Relaxed structures from a DFT study of interstitial Mo in YAl3N4 (Cm)

They can include metastable forms and reference structures, such as a clean host or a free molecule. Learned potentials proposed many of the starting structures, and made any amorphous part.

A periodic cell (Al27MoN36Y9), relaxed in HSE06:
73
Lattice="0 -9.8123 0 9.1326 0 5.0285 -8.6343 -4.9061 5.0669" pbc="T T T"
N 0.157 -1.637 1.298
N 0.343 -8.161 1.422
N 0.342 -4.922 1.422
Al 2.224 -8.293 1.715
Al 2.226 -4.79 1.713
Al 1.857 -1.636 2.063
Al -1.345 -1.637 2.424
Al -1.284 -8.223 2.486
Al -1.285 -4.862 2.486
Mo 0.964 -6.539 2.747
N -1.236 -9.853 3.432
N 4.705 -8.201 3.365
N 4.706 -4.887 3.366
N -1.236 -3.233 3.433
N 4.731 -1.638 3.436
N -1.126 -6.543 3.463
N -4.629 -6.538 3.829
N -4.605 -9.79 3.876
N -4.606 -3.288 3.876
N 7.167 -9.787 4
N 7.168 -6.541 3.981
N 7.168 -3.296 3.997
N 1.284 -1.635 3.965
Al -5.493 -11.446 4.281
Al -5.486 -8.152 4.349
Al -5.487 -4.927 4.351
Al 6.286 -8.168 4.477
N 0.922 -8.11 4.455
N 0.919 -4.975 4.459
Al 6.286 -4.915 4.476
Al 6.322 -1.636 4.489
Al 0.315 -9.833 4.58
Al 0.314 -3.25 4.58
Y 3.048 -8.132 4.869
Y 3.047 -4.949 4.868
Y -2.728 -9.816 5.048
Y -2.758 -6.545 4.971
Y -2.729 -3.273 5.048
Y 3.228 -1.636 5.041
Al 0.216 -6.543 5.074
N -5.702 -11.449 6.245
N 3.337 -9.746 6.306
N -2.523 -8.142 6.346
N 3.326 -6.54 6.295
N -2.524 -4.947 6.346
N 3.337 -3.338 6.308
N -2.565 -11.451 6.379
N -5.665 -8.06 6.404
N -5.668 -5.024 6.406
N 6.088 -8.165 6.491
N 6.089 -4.917 6.491
N 6.001 -1.636 6.465
N 0.045 -13.041 6.617
N 0.044 -9.856 6.614
N 0.032 -6.542 6.915
Al 5.056 -9.772 7.047
Al 5.053 -6.54 7.011
Al 5.056 -3.309 7.048
Al -0.901 -11.449 7.194
Al -0.895 -8.212 7.228
Al -0.895 -4.872 7.23
Al 1.861 -9.797 7.444
Al 1.861 -3.287 7.446
Al -4.037 -11.45 7.496
Al -3.947 -8.138 7.505
Al 1.911 -6.542 7.532
Al -3.948 -4.951 7.505
N 1.995 -11.445 8.41
N 2.001 -8.192 8.495
N 2 -4.892 8.496
Y 0.511 -11.449 10.041
Y 0.496 -14.668 10.092
Y 0.498 -8.228 10.089

A periodic cell (Al27MoN36Y9, charge -1, net moment 1 μB), relaxed in HSE06:
73
Lattice="0 -9.8123 0 9.1326 0 5.0285 -8.6343 -4.9061 5.0669" pbc="T T T"
N 0.036 -4.93 1.34
N -0.144 -8.32 1.428
N 0.157 -1.6 1.421
N 2.808 -3.244 1.64
Al 1.765 -4.882 2.065
Al 1.769 -1.68 2.328
Al -1.37 -11.444 2.536
Al 1.305 -8.578 2.512
Al -1.416 -4.918 2.485
N 2.783 -9.874 2.574
Al -1.533 -8.212 2.587
Al 4.745 -0.119 2.638
N 4.934 -8.208 3.452
N -1.345 -6.525 3.502
N 4.959 -4.939 3.467
N -1.31 -3.317 3.482
N 4.9 -1.756 3.53
N -1.433 -9.861 3.603
N -4.549 -12.855 3.671
N -4.696 -9.668 3.759
N -4.668 -6.407 3.871
N 1.23 -4.977 3.946
N 1.063 -11.523 4.127
Al -5.575 -11.32 4.083
Al -5.468 -4.622 4.22
N 0.904 -8.257 4.262
Al -5.521 -8.062 4.279
Al 0.297 -3.36 4.529
Al 6.458 -1.66 4.529
Al 6.477 -8.26 4.621
Al 0.255 -6.541 4.562
Al 6.5 -4.852 4.584
Al 0.152 -9.905 4.706
Y 3.103 -8.148 4.736
Y 3.156 -11.35 4.869
Y 3.261 -4.9 4.871
Y -8.459 -4.932 5.043
Y -2.806 -13.123 5.136
Y -8.514 -8.161 5.112
Y -2.82 -6.565 5.098
Y -8.372 -11.548 5.176
Y -2.983 -9.938 5.171
N -6.064 -11.105 5.928
N 3.349 -9.716 6.207
N 3.339 -6.551 6.211
N 3.391 -3.231 6.17
N -2.154 -11.5 6.355
N -2.542 -8.245 6.378
N 6.089 -1.571 6.445
N 5.994 -8.134 6.51
N -2.511 -4.98 6.46
N 6.024 -4.879 6.467
N 0.169 -3.379 6.506
Mo -5.326 -12.7 6.628
N 0.139 -9.778 6.627
N 0.083 -6.535 6.557
Al 5.104 -3.177 6.934
Al 5.04 -9.739 6.992
Al 5.012 -6.499 7.03
Al -0.519 -11.489 7.181
Al -0.837 -8.186 7.162
Al -0.81 -4.931 7.18
Al 1.919 -3.275 7.302
Al 1.901 -9.709 7.376
Al 1.89 -6.496 7.372
Al -3.941 -8.215 7.584
Al -3.081 -11.481 7.894
N 1.883 -11.417 8.231
N 2.042 -4.848 8.322
N 1.988 -8.09 8.422
N -1.36 -11.486 9.042
N -1.271 -8.173 9.061
N -1.287 -4.938 9.075

A periodic cell (Al27MoN36Y9, charge -4), relaxed in HSE06:
73
Lattice="0 -9.8123 0 9.1326 0 5.0285 -8.6343 -4.9061 5.0669" pbc="T T T"
Y 0.068 -9.706 0.059
Y 0.068 -3.225 0.058
N -0.092 -1.55 1.416
N 0.388 -8.102 1.488
N 0.378 -4.821 1.501
Al 2.403 -8.559 1.736
Al 2.16 -4.113 2.035
Al -1.555 -11.426 2.561
Al -1.313 -8.191 2.565
Al -1.347 -4.839 2.559
Al 1.347 -1.453 2.58
Mo 1.09 -6.478 2.741
N 4.797 -8.211 3.378
N 4.821 -4.914 3.402
N 4.861 -1.662 3.41
N -1.272 -6.509 3.491
N -4.643 -9.921 3.639
N -1.437 -9.782 3.553
N -4.677 -6.604 3.613
N -4.633 -3.262 3.607
N -1.441 -3.25 3.553
N 7.274 -6.558 4.037
N 7.257 -9.795 4.058
Al -5.386 -4.908 4.148
N 7.262 -3.306 4.065
Al -5.494 -11.513 4.218
Al -5.409 -8.278 4.19
N 0.826 -11.401 4.378
Al 6.343 -8.168 4.485
N 0.799 -8.052 4.456
N 0.815 -4.982 4.473
Al 6.356 -4.94 4.494
Al 6.384 -1.64 4.507
Y 2.967 -8.193 4.731
Al 0.11 -3.285 4.747
Al 0.096 -9.733 4.774
Y 3.002 -4.966 4.756
Y 3.071 -1.668 4.777
Y -8.501 -11.374 5.072
Y -3.047 -6.53 5.119
Al 0.045 -6.522 5.087
Y -3.04 -13.135 5.182
Y -3.017 -9.772 5.163
N -4.938 -4.807 5.945
N -5.027 -8.443 6.011
N 3.282 -3.306 6.147
N -5.583 -11.728 6.152
N 3.279 -9.827 6.151
N 3.33 -6.585 6.164
N -2.54 -11.442 6.403
N 6.085 -8.201 6.43
N -2.314 -8.112 6.365
N -2.287 -4.971 6.371
N 6.082 -4.921 6.433
N 5.978 -1.648 6.404
N 0.078 -13.065 6.738
N 0.067 -9.825 6.753
Al 5.009 -9.839 6.901
Al 5.062 -6.58 6.891
Al 5.019 -3.286 6.885
N 0.153 -6.55 6.967
Al -0.883 -11.453 7.23
Al -0.775 -8.192 7.303
Al -0.756 -4.895 7.303
Al 1.897 -9.843 7.413
Al 1.899 -3.286 7.409
Al -4.119 -11.459 7.476
Al -3.809 -8.187 7.494
Al 2.005 -6.575 7.5
Al -3.805 -4.962 7.49
N 1.991 -11.475 8.39
N 2.021 -8.238 8.479
N 2.026 -4.908 8.473

A periodic cell (Al27MoN36Y9, charge -3, net moment 1 μB), relaxed in HSE06:
73
Lattice="0 -9.8123 0 9.1326 0 5.0285 -8.6343 -4.9061 5.0669" pbc="T T T"
Y 0.06 -9.69 0.075
Y 0.061 -3.204 0.066
N -0.079 -1.534 1.412
N 0.325 -8.029 1.48
N 0.349 -4.842 1.488
Al 2.439 -8.569 1.73
Al 2.169 -4.137 2.011
Al -1.381 -4.841 2.549
Al -1.548 -11.418 2.556
Al -1.366 -8.177 2.556
Al 1.358 -1.456 2.571
Mo 1.006 -6.472 2.781
N 4.786 -8.208 3.38
N 4.808 -4.932 3.402
N 4.861 -1.666 3.41
N -1.428 -9.772 3.542
N -1.292 -6.505 3.503
N -1.42 -3.247 3.536
N -4.641 -9.926 3.649
N -4.696 -6.607 3.612
N -4.63 -3.261 3.619
N 7.276 -6.562 4.023
N 7.262 -9.791 4.063
N 7.262 -3.317 4.071
Al -5.487 -11.514 4.233
Al -5.415 -8.286 4.193
Al -5.389 -4.908 4.15
N 0.844 -11.394 4.364
N 0.808 -8.027 4.438
N 0.807 -5.009 4.446
Al 6.338 -8.167 4.487
Al 6.35 -4.947 4.495
Al 6.384 -1.643 4.509
Al 0.127 -3.287 4.732
Al 0.106 -9.723 4.76
Y 2.974 -8.206 4.754
Y 3 -4.948 4.766
Y 3.081 -1.668 4.785
Y -8.499 -11.344 5.028
Y -3.078 -6.539 5.136
Al -0.001 -6.527 5.108
Y -3.006 -13.152 5.161
Y -3 -9.769 5.153
N -4.918 -4.81 5.944
N -5.02 -8.445 6.013
N 3.288 -3.31 6.149
N -5.593 -11.721 6.204
N 3.286 -9.827 6.155
N 3.317 -6.578 6.157
N -2.525 -11.453 6.382
N 6.069 -8.197 6.43
N -2.307 -8.118 6.369
N -2.272 -4.982 6.371
N 6.072 -4.925 6.433
N 5.983 -1.648 6.406
N 0.094 -13.072 6.723
N 0.078 -9.825 6.741
Al 5.012 -9.844 6.91
Al 5.046 -6.577 6.894
Al 5.023 -3.283 6.893
N 0.159 -6.554 6.976
Al -0.868 -11.457 7.21
Al -0.769 -8.199 7.31
Al -0.744 -4.895 7.31
Al 1.902 -9.844 7.413
Al 1.906 -3.289 7.412
Al -4.059 -11.47 7.468
Al -3.8 -8.196 7.498
Al 2.007 -6.575 7.516
Al -3.781 -4.962 7.493
N 2.005 -11.478 8.386
N 2.012 -8.248 8.49
N 2.017 -4.902 8.489

A periodic cell (Al27MoN36Y9, charge +4, net moment 2 μB), relaxed in HSE06:
73
Lattice="0 -9.8123 0 9.1326 0 5.0285 -8.6343 -4.9061 5.0669" pbc="T T T"
Y 0.191 -6.6 0.115
Y 0.101 -3.233 0.1
N -0.591 -8.421 1.057
N 2.244 -9.745 1.261
N 0.05 -4.893 1.361
N 0.105 -1.47 1.44
Mo 2.801 -8.018 2.066
Al 1.782 -4.862 2.068
Al 1.902 -1.731 2.09
Al 0.47 -9.459 2.237
Al -1.379 -4.89 2.525
Al -1.412 -1.668 2.514
Al -1.638 -8.1 2.57
N 4.536 -8.121 3.054
N -1.067 -9.747 3.473
N -1.233 -6.554 3.484
N 4.924 -4.875 3.54
N -1.266 -3.255 3.517
N 4.8 -1.638 3.463
N 1.359 -8.335 3.691
N 1.291 -4.932 3.907
N 1.307 -1.608 3.931
N -4.717 -13.068 4.015
N -4.619 -9.798 3.987
N 6.956 -9.775 4.007
N 7.186 -6.575 4.043
N -4.696 -6.479 4.009
N 7.336 -3.195 4.039
Al -5.577 -11.397 4.315
Al 0.432 -6.586 4.366
Al -5.655 -4.882 4.398
Al 0.406 -3.264 4.422
Al -5.507 -8.157 4.479
Al 6.307 -1.719 4.638
Al 0.478 -9.861 4.693
Al 6.448 -4.795 4.685
Y 3.354 -8.175 5.002
Y 3.253 -4.887 4.971
Y 3.245 -1.622 5.018
Y -2.78 -13.038 5.148
Y -2.66 -9.824 5.096
Al 6.858 -8.195 5.057
Y -2.759 -6.523 5.098
N -6.162 -11.338 6.19
N 3.339 -9.79 6.35
N 3.366 -6.529 6.296
N 3.439 -3.263 6.332
N -2.243 -11.418 6.416
N -2.509 -8.181 6.41
N 0.21 -6.603 6.421
N -2.317 -4.892 6.354
N 0.28 -3.257 6.413
N -5.815 -8.189 6.545
N 6.011 -11.432 6.6
N 0.194 -9.749 6.559
N 6.033 -4.883 6.607
N 5.838 -8.135 6.666
Al -0.572 -4.9 6.808
Al -0.553 -11.46 7.134
Al 4.985 -9.816 7.175
Al -0.814 -8.146 7.178
Al 4.974 -6.46 7.187
Al 5.06 -3.273 7.184
Al 1.927 -6.58 7.408
Al 1.959 -3.255 7.404
Al 1.903 -9.746 7.497
Al -3.938 -8.195 7.566
Al -3.179 -4.882 7.932
Al -3.087 -11.422 7.998
N 1.96 -4.899 8.312
N 1.904 -11.428 8.372
N 2.005 -8.139 8.511
Y 0.39 -5.127 9.747

A periodic cell (Al27MoN36Y9, net moment 2 μB), relaxed in HSE06:
73
Lattice="0 -9.8123 0 9.1326 0 5.0285 -8.6343 -4.9061 5.0669" pbc="T T T"
Y 0.024 -9.747 0.059
Y 0.026 -3.339 0.057
N 0.165 -1.638 1.319
N 0.324 -8.08 1.459
N 0.322 -5.004 1.457
Al 2.324 -8.122 1.714
Al 2.325 -4.961 1.714
Al 1.878 -1.636 2.067
Al -1.359 -1.638 2.436
Al -1.351 -8.207 2.502
Al -1.352 -4.881 2.502
Mo 0.869 -6.54 2.899
N -1.257 -9.849 3.435
N 4.74 -8.186 3.381
N 4.74 -4.902 3.383
N -1.257 -3.24 3.437
N 4.75 -1.638 3.416
N -1.28 -6.545 3.51
N -4.585 -9.749 3.784
N -4.7 -6.538 3.809
N -4.586 -3.33 3.783
N 7.198 -9.773 4.038
N 7.223 -6.541 3.995
N 7.199 -3.31 4.037
N 1.271 -1.635 3.967
Al -5.407 -11.446 4.148
Al -5.507 -8.173 4.329
Al -5.508 -4.906 4.331
Al 6.304 -8.156 4.492
N 0.833 -8.059 4.492
N 0.83 -5.025 4.493
Al 6.305 -4.927 4.492
Al 6.345 -1.636 4.488
Al 0.287 -9.819 4.597
Al 0.287 -3.264 4.598
Y 3.005 -8.117 4.821
Y 3.004 -4.965 4.821
Y -2.885 -6.544 5.029
Y 3.23 -1.635 5.015
Y -2.768 -13.074 5.052
Y -2.766 -9.824 5.053
Al 0.085 -6.543 5.186
N -5.422 -11.449 6.035
N 3.33 -9.727 6.251
N 3.295 -6.541 6.273
N 3.329 -3.356 6.251
N -2.478 -11.449 6.38
N -2.504 -8.16 6.363
N -5.676 -8.123 6.403
N -5.679 -4.96 6.403
N -2.505 -4.927 6.361
N 5.998 -1.636 6.445
N 6.077 -8.149 6.471
N 6.077 -4.933 6.472
N 0.074 -13.045 6.627
N 0.072 -9.85 6.624
Al 5.057 -9.747 6.989
N 0.016 -6.541 7.002
Al 5.023 -6.54 7.004
Al 5.055 -3.335 6.989
Al -0.847 -11.448 7.195
Al -0.884 -8.232 7.269
Al -0.885 -4.852 7.27
Al 1.877 -9.788 7.417
Al 1.877 -3.296 7.419
Al -3.953 -11.45 7.482
Al -3.937 -8.162 7.517
Al -3.938 -4.926 7.516
Al 1.905 -6.542 7.551
N 2.042 -11.445 8.364
N 1.974 -8.21 8.503
N 1.973 -4.873 8.505
Y 0.576 -11.45 10.008

A periodic cell (Al27MoN36Y9, charge +3, net moment 1 μB), relaxed in HSE06:
73
Lattice="0 -9.8123 0 9.1326 0 5.0285 -8.6343 -4.9061 5.0669" pbc="T T T"
Y 0.203 -6.581 0.118
Y 0.101 -3.212 0.089
N -0.585 -8.395 1.052
N 0.042 -4.867 1.362
N 0.094 -1.462 1.438
Mo 2.829 -7.98 1.987
Al 1.781 -4.844 2.066
Al 1.884 -1.709 2.081
Al 0.53 -9.369 2.247
Al -1.412 -11.455 2.516
Al -1.386 -4.872 2.527
Al -1.633 -8.093 2.564
N 4.617 -8.124 3.122
N -1.083 -9.74 3.466
N -1.239 -6.538 3.477
N 4.931 -4.866 3.528
N -1.283 -3.237 3.526
N 4.825 -1.629 3.458
N 1.298 -8.33 3.737
N 1.301 -11.419 3.937
N 1.28 -4.923 3.907
N -4.716 -13.052 3.999
N -4.623 -9.778 3.957
N 7.014 -9.779 3.972
N 7.205 -6.555 4.035
N -4.691 -6.472 3.985
Al -5.577 -11.377 4.3
Al 0.425 -6.591 4.366
Al -5.648 -4.876 4.406
Al 0.396 -3.256 4.433
Al -5.506 -8.143 4.464
Al 6.33 -1.708 4.624
Al 0.466 -9.843 4.691
Al 6.452 -4.789 4.674
Y 3.287 -8.15 4.906
Al 6.848 -8.185 5.029
Y 3.254 -4.871 4.954
Y 3.254 -1.607 4.999
Y -2.671 -9.823 5.083
Y -2.759 -6.512 5.087
Y -2.797 -13.029 5.173
N -6.163 -11.28 6.159
N -6.377 -14.673 6.306
N 3.338 -9.762 6.311
N 3.364 -6.522 6.265
N -2.31 -4.896 6.348
N 3.441 -3.246 6.317
N -2.234 -11.398 6.413
N -2.508 -8.176 6.396
N 0.206 -6.594 6.43
N 0.275 -3.254 6.425
N -5.816 -8.168 6.543
N 6.012 -11.415 6.58
N 0.192 -9.742 6.563
N 6.032 -4.87 6.595
N 5.858 -8.124 6.659
Al -0.578 -4.898 6.852
Al -0.547 -11.447 7.14
Al 4.979 -9.784 7.141
Al -0.811 -8.14 7.169
Al 4.969 -6.462 7.157
Al 5.063 -3.257 7.173
Al 1.934 -6.572 7.391
Al 1.963 -3.246 7.394
Al 1.912 -9.729 7.471
Al -3.931 -8.182 7.561
Al -3.165 -4.86 7.934
Al -3.081 -11.429 7.999
N 1.976 -4.891 8.299
N 1.906 -11.413 8.357
N 2.008 -8.129 8.501
N -1.294 -8.103 9.094
Y 0.434 -5.099 9.77

A periodic cell (Al27MoN36Y9, charge -2), relaxed in HSE06:
73
Lattice="0 -9.8123 0 9.1326 0 5.0285 -8.6343 -4.9061 5.0669" pbc="T T T"
Y -0.006 -9.789 0.09
N 0.3 -8.163 1.421
N 0.066 -4.96 1.365
N 0.16 -1.647 1.408
N 2.704 -6.506 1.493
N 2.653 -3.281 1.471
Al 1.79 -4.922 2.11
Al 1.974 -8.169 2.17
Al 1.863 -1.634 2.155
N -3.112 -8.376 2.311
Al -4.102 -6.589 2.431
N -3.104 -4.956 2.401
Al -4.151 -3.333 2.463
N -3.123 -11.504 2.633
Al -1.193 -11.446 2.679
Al -1.008 -8.252 2.691
Al -1.222 -4.94 2.702
N 4.615 -8.097 3.022
N 4.604 -4.851 3.133
N 4.665 -1.62 3.052
N -0.85 -9.841 3.64
N -0.939 -6.61 3.607
N -0.902 -3.295 3.586
Al 6.331 -7.897 3.735
Al 6.35 -1.568 3.901
N 1.539 -4.923 4.022
N 1.605 -8.178 4.066
N 1.591 -1.649 4.053
N -4.89 -13.11 4.221
N -4.95 -9.848 4.242
N -4.788 -6.623 4.212
Al 0.672 -6.557 4.531
Al 0.668 -3.275 4.533
Al 0.723 -9.815 4.584
Al -5.735 -8.199 4.62
Al -5.638 -4.959 4.601
Al -5.77 -11.494 4.66
Y -2.738 -9.799 4.732
Y -2.715 -3.226 4.826
Y -2.669 -6.584 4.958
Y 3.628 -8.282 5.104
Y 8.787 -6.611 5.095
Y 3.505 -4.96 5.052
Y 8.924 -3.27 5.101
Y 3.596 -1.643 5.061
Mo 6.408 -9.375 5.675
N -2.534 -11.365 6.179
N -2.483 -4.883 6.206
N -2.492 -8.311 6.33
N 3.471 -6.614 6.447
N 0.257 -6.479 6.443
N 3.452 -3.301 6.428
N 0.255 -3.248 6.449
N 3.221 -9.913 6.506
N 0.22 -9.764 6.47
N -5.894 -4.935 6.529
Al -0.707 -11.421 6.825
Al -0.648 -8.072 6.913
Al -0.749 -4.846 6.944
Al -4.166 -11.385 7.198
Al -4.214 -8.137 7.233
Al -4.084 -4.873 7.235
Al 4.756 -10.044 7.518
Al 1.929 -6.563 7.532
Al 1.786 -9.846 7.619
Al 1.925 -3.276 7.552
Al -2.227 -9.626 8.136
N -1.38 -11.209 8.549
N 1.947 -4.942 8.49
N 1.788 -11.502 8.614
N 1.832 -8.166 8.564
N -1.342 -8.083 8.684
N -1.415 -4.782 8.723

A periodic cell (Al27MoN36Y9, charge -3, net moment 1 μB), relaxed in HSE06:
73
Lattice="0 -9.8123 0 9.1326 0 5.0285 -8.6343 -4.9061 5.0669" pbc="T T T"
N 0.059 -4.943 1.359
N 0.168 -1.671 1.437
N -0.205 -8.33 1.464
Al 1.727 -4.918 2.221
Al -1.405 -4.934 2.522
N 2.803 -3.331 2.514
Al 1.711 -1.721 2.464
Al -1.38 -11.462 2.553
N 2.712 -9.858 2.635
Al 1.25 -8.524 2.564
Al -1.604 -8.222 2.615
Al 4.729 -3.286 2.655
N 5.017 -8.235 3.475
N 5.061 -4.939 3.536
N -1.339 -3.324 3.498
N 5.003 -1.663 3.547
N -4.543 -12.831 3.631
N -1.511 -9.871 3.631
N -4.681 -9.704 3.616
N -1.45 -6.551 3.559
N -4.638 -6.374 3.615
Al -5.464 -8.031 3.918
Al -5.575 -11.311 4.01
N 1.059 -5.032 4.049
N 0.959 -11.487 4.218
Al -5.417 -4.644 4.166
N 0.844 -8.255 4.309
Al 6.557 -1.627 4.537
Al 6.563 -8.289 4.617
Al 0.148 -6.567 4.638
Al 6.585 -4.843 4.602
Al 0.242 -3.361 4.577
Al 0.073 -9.895 4.735
Y 3.107 -8.144 4.655
Y 3.197 -4.836 4.726
Y 3.154 -1.575 4.768
Y -8.363 -8.19 5.072
Y -3.003 -6.54 5.131
Y -8.299 -4.936 5.108
Y -2.833 -13.138 5.172
Y -8.331 -11.583 5.193
Y -3.102 -9.902 5.211
N -6.005 -11.047 5.893
N 3.344 -9.747 6.112
N 3.34 -6.508 6.07
N 3.402 -3.237 6.135
N -2.213 -11.473 6.375
N -2.565 -8.22 6.416
N 6.092 -4.859 6.446
N 6.126 -1.581 6.421
Mo -5.435 -12.738 6.482
N 5.987 -8.148 6.451
N -2.422 -4.988 6.469
N 0.16 -3.36 6.537
N 0.089 -9.78 6.64
N 0.08 -6.543 6.585
Al 5.049 -9.783 6.886
Al 5.036 -6.456 6.866
Al 5.121 -3.179 6.899
Al -0.548 -11.486 7.184
Al -0.838 -8.17 7.177
Al -0.756 -4.937 7.214
Al 1.881 -9.728 7.272
Al 1.904 -6.47 7.268
Al 1.931 -3.268 7.281
Al -3.875 -4.979 7.653
Al -3.076 -11.485 7.951
N 1.878 -11.399 8.201
N 1.981 -8.096 8.233
N 2.055 -4.853 8.273
N -1.302 -11.496 9.051
N -1.182 -8.159 9.087
N -1.141 -4.932 9.112

A periodic cell (Al27MoN36Y9, charge -4), relaxed in HSE06:
73
Lattice="0 -9.8123 0 9.1326 0 5.0285 -8.6343 -4.9061 5.0669" pbc="T T T"
N 0.234 -4.92 1.382
N 0.233 -1.599 1.38
N -0.075 -8.165 1.485
Al 1.77 -4.919 2.428
N 2.81 -3.259 2.369
Al 1.772 -1.597 2.426
Al 1.489 -8.162 2.47
Al -1.314 -4.901 2.495
Al -1.312 -1.617 2.494
N 2.785 -9.714 2.564
Al -1.488 -8.165 2.601
N 2.782 -6.614 2.56
Al 4.716 -3.261 2.669
Al -5.413 -8.169 3.194
N -1.297 -3.258 3.444
N -4.588 -9.748 3.543
N -4.585 -6.59 3.538
N 5.02 -4.922 3.536
N 5.022 -1.601 3.535
N -1.441 -9.846 3.563
N 5.086 -8.168 3.637
N -1.444 -6.484 3.565
N -4.633 -3.265 3.558
Al -5.481 -11.388 3.905
Al -5.481 -4.952 3.899
N 1.038 -11.417 4.186
N 0.908 -8.164 4.238
N 1.036 -4.913 4.187
Al 6.601 -4.923 4.488
Al 6.603 -1.597 4.488
Al 0.142 -9.818 4.633
Al 6.663 -8.168 4.571
Al 0.14 -6.512 4.634
Al 0.237 -3.259 4.598
Y 3.154 -8.168 4.661
Y 3.212 -4.947 4.789
Y 3.214 -1.57 4.785
Y -2.866 -13.075 5.116
Y -8.169 -11.522 5.122
Y -3.032 -9.882 5.141
Y -8.355 -8.166 5.067
Y -3.037 -6.454 5.143
Y -8.158 -4.807 5.124
Mo -5.352 -13.076 5.784
N 3.424 -3.257 6.078
N 3.387 -9.721 6.17
N 3.387 -6.611 6.167
N -2.638 -8.168 6.384
N 6.1 -8.166 6.45
N 6.163 -4.886 6.393
N 6.164 -1.635 6.395
N -2.442 -11.437 6.485
N -0.006 -9.782 6.549
N -0.008 -6.552 6.549
N -2.441 -4.898 6.486
N 0.081 -3.26 6.531
Al 5.188 -9.842 6.816
Al 5.187 -6.492 6.814
Al 5.143 -3.262 6.865
Al -0.91 -8.166 7.141
Al -0.769 -11.453 7.22
Al 1.777 -9.805 7.197
Al 1.777 -6.53 7.195
Al -0.767 -4.88 7.223
Al 1.901 -3.26 7.215
Al -3.856 -14.636 7.692
Al -3.858 -11.511 7.69
N 1.958 -11.404 8.092
N 1.956 -4.929 8.087
N 1.922 -8.167 8.189
N -1.077 -11.438 9.122
N -1.174 -8.166 9.055
N -1.072 -4.894 9.124

A periodic cell (Al27MoN36Y9, charge +6), relaxed in DD-RSH-CAM:
73
Lattice="0 -9.8123 0 9.1326 0 5.0285 -8.6343 -4.9061 5.0669" pbc="T T T"
Y -1.488 -9.841 0.983
N 0.496 -8.355 1.125
N 0.203 -4.791 1.27
N 0.367 -1.364 1.311
N 2.828 -9.848 1.811
Al 1.865 -4.801 2.08
Al 2.045 -1.717 2.152
Al 2.627 -7.977 2.506
Al -1.149 -4.851 2.489
Al -0.157 -8.116 2.923
Al -0.382 -1.691 2.978
N 4.41 -8.077 3.266
N 4.541 -1.679 3.338
N -0.869 -9.742 3.446
N -0.946 -6.529 3.383
N 4.724 -4.801 3.403
N -1.212 -3.272 3.574
N -4.463 -6.543 3.758
N -4.687 -9.898 3.899
N 1.385 -8.079 4.013
N 1.364 -4.813 4.029
N 1.225 -1.742 4.021
Al 6.101 -8.133 4.192
Al 6.192 -1.687 4.18
Al 6.359 -4.865 4.277
Al -5.5 -8.142 4.375
Al 0.505 -6.37 4.627
N -5.504 -13.242 4.659
Al -5.791 -11.268 4.685
Al 0.611 -9.822 4.748
Al 0.357 -3.391 4.714
Y -2.633 -9.796 4.836
Y -3.069 -13.081 4.942
Y -2.583 -6.496 4.949
Y -8.595 -7.974 5.049
Y 3.287 -4.911 5.018
Y 8.862 -6.534 5.116
Y 3.231 -1.869 5.128
Y 3.328 -8.152 5.297
Mo -6.834 -14.243 5.356
N 5.649 -8.337 6.131
N 5.788 -1.581 6.149
N -2.582 -11.459 6.199
N -2.608 -8.185 6.244
N 3.06 -9.989 6.308
N -2.584 -4.812 6.299
N -5.791 -8.151 6.426
N 6.188 -4.985 6.424
N 0.012 -6.517 6.493
N -5.751 -11.246 6.641
N 0.037 -9.808 6.55
N 3.306 -6.382 6.558
N 0.155 -3.273 6.615
Al 5.426 -3.297 6.659
N 3.56 -3.522 6.847
Al 5.286 -6.706 6.988
Al -0.923 -11.463 7.062
Al 4.768 -9.964 7.059
Al -0.948 -8.19 7.077
Al -0.91 -4.856 7.165
Al -3.951 -11.242 7.413
Al -4.076 -8.176 7.354
Al 1.631 -6.634 7.492
Al -3.973 -4.957 7.497
Al 1.705 -9.844 7.566
Al 1.755 -13.018 7.682
Al 3.62 -5.115 8.026
N 1.986 -8.195 8.432
N 1.787 -11.396 8.638
N 1.799 -5.054 8.585
N -1.62 -14.689 8.927
N -1.571 -11.461 8.869
N -1.407 -8.142 8.933

A periodic cell (Al27MoN36Y9, charge +5, net moment 1 μB), relaxed in DD-RSH-CAM:
73
Lattice="0 -9.8123 0 9.1326 0 5.0285 -8.6343 -4.9061 5.0669" pbc="T T T"
Y 0.113 -3.205 0.105
N -0.583 -8.412 1.048
N 0.078 -4.886 1.344
N 0.162 -1.4 1.437
Mo 2.718 -8.084 2.069
Al 1.786 -4.847 2.076
Al 1.934 -1.731 2.111
Al 0.397 -9.468 2.251
Al -1.365 -4.869 2.502
Al -1.4 -1.648 2.499
Al -1.635 -8.06 2.56
N 4.477 -8.125 2.994
N -1.063 -9.72 3.476
N -1.23 -6.523 3.478
N 4.921 -4.872 3.532
N -1.235 -3.228 3.486
N 4.797 -1.634 3.457
N 1.375 -8.296 3.646
N 1.318 -11.389 3.931
N 1.298 -4.905 3.904
N -4.7 -13.05 3.994
N -4.629 -9.795 3.993
N 6.922 -9.753 4.012
N 7.163 -6.575 4.031
N -4.69 -6.474 3.989
Al -5.577 -11.4 4.293
Al -5.617 -4.866 4.317
Al 0.415 -6.524 4.375
Al 0.416 -3.24 4.414
Al -5.513 -8.147 4.462
Al 6.298 -1.706 4.627
Al 0.472 -9.861 4.702
Al 6.442 -4.784 4.669
Y 3.254 -11.417 5.026
Y 3.384 -8.16 5.016
Y 3.259 -4.863 4.974
Y -2.76 -13.026 5.118
Y -8.473 -11.488 5.149
Y -2.667 -9.812 5.095
Al 6.853 -8.183 5.058
Y -2.763 -6.511 5.095
N -6.158 -11.409 6.241
N -6.218 -14.646 6.339
N 3.371 -6.512 6.291
N -2.32 -4.875 6.339
N 3.444 -3.244 6.333
N -2.255 -11.414 6.402
N 3.343 -9.769 6.354
N -2.502 -8.169 6.407
N 0.213 -6.58 6.414
N 0.279 -3.237 6.403
N -5.818 -8.188 6.545
N 6.025 -11.413 6.593
N 0.196 -9.738 6.554
N 6.043 -4.866 6.594
N 5.844 -8.12 6.665
Al -0.576 -4.879 6.769
Al -0.571 -11.45 7.111
Al 4.987 -9.801 7.181
Al -0.813 -8.129 7.177
Al 4.982 -6.444 7.173
Al 5.072 -3.253 7.166
Al 1.933 -6.564 7.401
Al 1.958 -3.235 7.395
Al 1.905 -9.733 7.498
Al -3.922 -8.189 7.566
Al -3.185 -4.879 7.913
Al -3.109 -11.418 7.974
N 1.964 -4.878 8.313
N 1.913 -11.415 8.376
N 1.997 -8.121 8.506
N -1.29 -8.082 9.108
Y 0.364 -5.113 9.706
